Relaxed surfaces of BaTe3Cu6Au2 (P4mm)

Miller indices refer to the conventional cell with roughly a = 4.2 Å, c = 13.9 Å. A slab's termination, or an adsorbate's site, needn't be the most stable one. Unless it was free, the lattice is the bulk crystal's, which may come from another functional.

A (103) slab (8 Au, 4 Ba, 24 Cu and 12 Te atoms), relaxed in r2SCAN with the first 21 atoms held:
48
Lattice="4.215 0 0 0 18.6787 0 0 0 27.5134" pbc="T T F"
Au 2.107 2.065 11.488
Te 0 11.603 11.671
Ba 2.107 8.696 11.86
Cu 2.107 18.033 11.858
Te 0 5.856 12.111
Te 2.107 15.382 12.283
Cu 0 3.224 12.553
Cu 2.107 12.755 12.73
Au 0 0.504 12.916
Cu 0 16.606 13.409
Cu 2.107 1.797 14.105
Cu 0 11.329 14.282
Au 2.107 17.89 14.59
Te 0 8.75 14.773
Ba 2.107 5.843 14.963
Cu 2.107 15.179 14.96
Te 0 3.003 15.214
Te 2.107 12.529 15.385
Cu 0 0.37 15.656
Cu 2.107 9.902 15.833
Au 0 16.33 16.018
Te 0 14.468 8.314
Au 2.107 4.769 8.715
Cu 2.107 7.326 8.681
Te 0 8.781 8.788
Cu 2.107 2.035 8.949
Ba 2.107 11.808 8.904
Te 2.107 18.116 9.126
Cu 0 6.138 9.341
Cu 2.107 15.391 9.583
Au 0 3.3 9.776
Cu 0 0.726 10.192
Cu 0 17.02 10.82
Cu 0 14.334 10.884
Cu 2.107 4.615 11.285
Cu 0 13.78 16.174
Cu 2.107 17.788 17.24
Cu 0 8.667 17.397
Au 2.107 15.16 17.709
Ba 2.107 2.806 17.912
Te 0 5.881 17.993
Cu 2.107 7.308 18.095
Cu 2.107 12.378 18.12
Cu 0 11.108 18.231
Te 0 0.192 18.475
Cu 0 16.33 18.599
Au 0 13.666 18.748
Te 2.107 9.764 18.797

A (102) slab (6 Au, 3 Ba, 18 Cu and 9 Te atoms), relaxed in r2SCAN with the first 14 atoms held:
36
Lattice="4.215 0 0 0 16.1264 0 0 0 26.4623" pbc="T T F"
Te 0 7.885 11.376
Au 2.107 4.044 11.493
Cu 0 5.386 12.316
Cu 2.107 1.455 12.378
Cu 0 13.672 12.453
Au 0 2.788 13.195
Te 2.107 15.062 13.305
Te 0 11.237 13.431
Cu 2.107 4.285 14.113
Cu 0 0.354 14.174
Ba 2.107 8.42 14.176
Cu 2.107 12.571 14.249
Te 0 5.681 14.969
Au 2.107 1.841 15.086
Au 2.107 5.913 8.172
Cu 0 7.102 8.942
Cu 2.107 3.314 9.02
Au 0 4.653 9.579
Te 2.107 0.877 9.702
Te 0 13.377 9.711
Cu 0 2.276 10.555
Cu 2.107 6.501 10.684
Ba 2.107 10.9 10.652
Cu 2.107 14.467 10.745
Cu 0 0.07 11.62
Cu 0 3.263 15.99
Cu 0 11.675 16.027
Cu 2.107 15.53 16.088
Cu 0 14.278 16.26
Au 0 0.726 16.778
Cu 2.107 10.459 16.948
Te 0 9.026 17.113
Te 2.107 13.02 17.113
Cu 2.107 2.225 17.608
Ba 2.107 5.791 17.672
Te 0 3.235 18.69

A (110) slab (8 Au, 4 Ba, 24 Cu and 12 Te atoms), relaxed in r2SCAN with the first 18 atoms held:
48
Lattice="5.9609 0 0 0 13.7476 0 0 0 27.7218" pbc="T T F"
Ba 2.98 0.006 12.371
Te 0 2.018 12.371
Te 2.98 5.213 12.371
Au 0 8.439 12.371
Au 2.98 8.621 12.371
Te 0 11.834 12.371
Cu 1.49 3.583 13.861
Cu 4.471 3.583 13.861
Cu 1.49 6.876 13.861
Cu 4.471 6.876 13.861
Cu 1.49 10.195 13.861
Cu 4.471 10.195 13.861
Ba 0 0.006 15.351
Te 2.98 2.018 15.351
Te 0 5.213 15.351
Au 2.98 8.439 15.351
Au 0 8.621 15.351
Te 2.98 11.834 15.351
Cu 1.494 6.702 8.616
Te 5.892 4.695 8.729
Au 3.985 6.683 8.891
Te 2.947 11.513 9.186
Ba 5.948 13.671 9.231
Te 2.989 1.897 9.319
Cu 2.562 4.496 9.36
Au 5.931 8.552 9.572
Cu 2.744 8.766 9.59
Cu 4.436 3.557 10.773
Cu 4.396 10.247 10.915
Cu 1.614 6.888 10.971
Cu 1.482 10.295 10.972
Cu 0.811 4.32 11.188
Cu 5.122 6.272 11.221
Cu 3.792 4.32 16.534
Cu 2.142 6.272 16.501
Cu 4.463 10.295 16.75
Cu 4.594 6.888 16.751
Cu 1.415 10.247 16.807
Cu 1.455 3.557 16.949
Au 2.95 8.552 18.149
Cu 5.724 8.766 18.132
Te 0.008 1.897 18.403
Cu 5.543 4.496 18.362
Te 5.928 11.513 18.536
Ba 2.968 13.671 18.491
Au 1.005 6.683 18.831
Te 2.912 4.695 18.993
Cu 4.475 6.702 19.106
